Relaxed crystal structures

Ca2FeH6 (Fm-3m), relaxed in PBE:
{"group": "Fm-3m", "cell": {"a": 7.021}, "sites": [["Ca", "8c", 0.25, 0.25, 0.25], ["Fe", "4a", 0, 0, 0], ["H", "24e", 0.228, 0, 0]]}

Ca2OsH6 (Fm-3m), relaxed in PBE:
{"group": "Fm-3m", "cell": {"a": 7.246}, "sites": [["Ca", "8c", 0.25, 0.25, 0.25], ["Os", "4a", 0, 0, 0], ["H", "24e", 0.2379, 0, 0]]}

Ca2IrH5 (P4/nmm), relaxed in PBE:
{"group": "P4/nmm", "origin": 2, "cell": {"a": 5.055, "c": 7.472}, "sites": [["Ca", "2a", 0.75, 0.25, 0], ["Ca", "2b", 0.75, 0.25, 0.5], ["Ir", "2c", 0.25, 0.25, 0.2566], ["H", "2c", 0.25, 0.25, 0.4927], ["H", "8j", 0.4854, 0.4854, 0.2439]]}

LiLaRuH6 (F-43m), relaxed in PBE:
{"group": "F-43m", "cell": {"a": 7.177}, "sites": [["La", "4c", 0.25, 0.25, 0.25], ["Li", "4d", 0.75, 0.75, 0.75], ["Ru", "4a", 0, 0, 0], ["H", "24f", 0.2383, 0, 0]]}

Rb2PdH4 (P42/mnm), relaxed in PBE:
{"group": "P4_2/mnm", "cell": {"a": 5.934, "c": 8.687}, "sites": [["Rb", "4d", 0, 0.5, 0.25], ["Pd", "2a", 0, 0, 0], ["H", "4e", 0, 0, 0.1908], ["H", "4f", 0.1977, 0.1977, 0]]}
